Relaxed structures: Im-3m Na(111) on Fd-3m Si(111)

3 cells of Na(111) on 7 of Si(111), with [11-2] along [2-31]; the film is strained by −0.9% and −0.9% in the plane and +0.9% along its normal. The learned potential PET-MAD placed the film on the substrate, for up to three pairs of terminations. DFT then relaxed up to 6 Å on each side of the interface, with the rest of the substrate held and the rest of the film rigid, and the same atoms of each slab alone.

The interface (H7Na30Si112), relaxed in r2SCAN+rVV10:
149
Lattice="-1.9202 9.9774 0 -7.6806 -6.6516 0 0 0 50.4" pbc="T T F"
H -5.749 -3.32 6.849
H -7.669 0.006 6.849
H -3.829 0.006 6.849
H -9.589 3.332 6.849
H -5.749 3.332 6.849
H -1.909 3.332 6.849
H -3.829 6.657 6.849
Si -5.752 -3.322 8.343
Si -7.672 0.004 8.343
Si -3.832 0.004 8.343
Si -9.592 3.33 8.343
Si -5.752 3.33 8.343
Si -1.911 3.33 8.343
Si -3.832 6.655 8.343
Si -7.673 -2.215 9.099
Si -3.833 -2.215 9.099
Si -5.753 1.111 9.099
Si -1.913 1.111 9.099
Si -7.673 4.437 9.099
Si -3.833 4.437 9.099
Si -1.912 7.763 9.099
Si -7.671 -2.214 11.448
Si -3.831 -2.214 11.448
Si -5.751 1.112 11.448
Si -1.911 1.112 11.448
Si -7.671 4.438 11.448
Si -3.831 4.438 11.448
Si -1.911 7.764 11.448
Si -7.671 -4.431 12.227
Si -5.751 -1.106 12.227
Si -1.911 -1.106 12.227
Si -7.671 2.22 12.227
Si -3.831 2.22 12.227
Si -5.751 5.546 12.227
Si -1.91 5.546 12.227
Si -7.681 -4.434 14.574
Si -5.76 -1.109 14.574
Si -1.92 -1.109 14.574
Si -7.681 2.217 14.574
Si -3.84 2.217 14.574
Si -5.76 5.543 14.574
Si -1.92 5.543 14.574
Si -5.76 -3.326 15.358
Si -7.681 0 15.358
Si -3.84 0 15.358
Si 0 0 15.358
Si -5.76 3.326 15.358
Si -1.92 3.326 15.358
Si -3.84 6.652 15.358
Si -5.76 -3.326 17.71
Si -7.681 0 17.71
Si -3.84 0 17.71
Si 0 0 17.71
Si -5.76 3.326 17.71
Si -1.92 3.326 17.71
Si -3.84 6.652 17.71
Si -7.681 -2.217 18.494
Si -3.84 -2.217 18.494
Si -5.76 1.109 18.494
Si -1.92 1.109 18.494
Si -7.681 4.434 18.494
Si -3.84 4.434 18.494
Si -1.92 7.76 18.494
Si -7.681 -2.217 20.845
Si -3.84 -2.217 20.845
Si -5.76 1.109 20.845
Si -1.92 1.109 20.845
Si -7.681 4.434 20.845
Si -3.84 4.434 20.845
Si -1.92 7.76 20.845
Si -7.681 -4.434 21.629
Si -5.76 -1.109 21.629
Si -1.92 -1.109 21.629
Si -7.681 2.217 21.629
Si -3.84 2.217 21.629
Si -5.76 5.543 21.629
Si -1.92 5.543 21.629
Si -7.681 -4.434 23.981
Si -5.76 -1.109 23.981
Si -1.92 -1.109 23.981
Si -7.681 2.217 23.981
Si -3.84 2.217 23.981
Si -5.76 5.543 23.981
Si -1.92 5.543 23.981
Si -5.76 -3.326 24.765
Si -7.681 0 24.765
Si -3.84 0 24.765
Si 0 0 24.765
Si -5.76 3.326 24.765
Si -1.92 3.326 24.765
Si -3.84 6.652 24.765
Si -5.761 -3.326 27.121
Si -7.684 -0.005 27.122
Si -3.846 -0.003 27.121
Si -0.003 -0.003 27.115
Si -5.765 3.314 27.12
Si -1.915 3.327 27.12
Si -3.851 6.652 27.12
Si -7.676 -2.219 27.912
Si -3.847 -2.215 27.913
Si -5.766 1.098 27.913
Si -1.923 1.107 27.888
Si -7.683 4.431 27.887
Si -3.843 4.429 27.878
Si -1.926 7.757 27.888
Si -1.917 1.105 30.244
Si -7.679 4.417 30.242
Si -3.841 4.426 30.227
Si -1.932 7.753 30.243
Si -7.666 -2.223 30.277
Si -3.853 -2.214 30.277
Si -5.768 1.083 30.279
Si -3.839 2.217 31.038
Si -5.756 5.526 31.039
Si -1.93 5.533 31.041
Si -7.67 -4.456 31.061
Si -1.919 -1.103 31.066
Si -7.698 2.203 31.062
Si -5.762 -1.119 31.158
Na -5.789 3.271 32.946
Na -1.871 3.318 32.943
Na -3.873 6.679 32.945
Na -5.712 -3.488 33.05
Na -7.839 0.022 33.054
Na -3.741 0.113 33.059
Na -1.926 9.965 33.111
Na -5.771 -1.126 35.54
Na -3.84 4.396 35.586
Na -8.179 -3.983 36.354
Na -2.112 -1.796 36.357
Na -7.014 2.364 36.359
Na -3.539 1.204 37.58
Na -6.774 5.726 37.585
Na -1.235 6.284 37.596
Na -5.763 -1.143 38.898
Na -3.843 4.4 38.898
Na -1.923 9.943 38.898
Na -6.403 2.183 40.158
Na -0.642 3.291 40.158
Na -4.483 7.726 40.158
Na -3.201 1.075 41.447
Na -7.041 5.51 41.447
Na -1.281 6.618 41.447
Na -5.758 -1.14 42.444
Na -3.838 4.403 42.444
Na -1.918 9.946 42.444
Na -8.311 -3.357 43.666
Na -6.391 2.186 43.666
Na -4.47 7.729 43.666

The strained slab of Im-3m Na(111) alone (Na30), relaxed in r2SCAN+rVV10:
30
Lattice="-1.9202 9.9774 0 -7.6806 -6.6516 0 0 0 24" pbc="T T F"
Na -8.312 -3.33 6.676
Na -6.372 2.162 6.681
Na -4.516 7.72 6.677
Na -3.188 1.074 8.003
Na -7.054 5.503 8.019
Na -1.3 6.627 7.991
Na -5.778 -1.139 8.884
Na -3.845 4.388 8.884
Na -1.928 9.935 8.881
Na -6.412 2.184 10.22
Na -0.653 3.287 10.216
Na -4.491 7.714 10.209
Na -3.21 1.062 11.523
Na -7.052 5.499 11.536
Na -1.288 6.609 11.518
Na -5.769 -1.151 12.556
Na -3.849 4.392 12.556
Na -1.929 9.935 12.556
Na -6.409 2.174 13.816
Na -0.648 3.283 13.816
Na -4.489 7.717 13.816
Na -3.207 1.067 15.105
Na -7.047 5.501 15.105
Na -1.287 6.61 15.105
Na -5.764 -1.148 16.101
Na -3.844 4.395 16.101
Na -1.924 9.938 16.101
Na -6.397 2.177 17.324
Na -0.636 3.286 17.324
Na -4.476 7.72 17.324
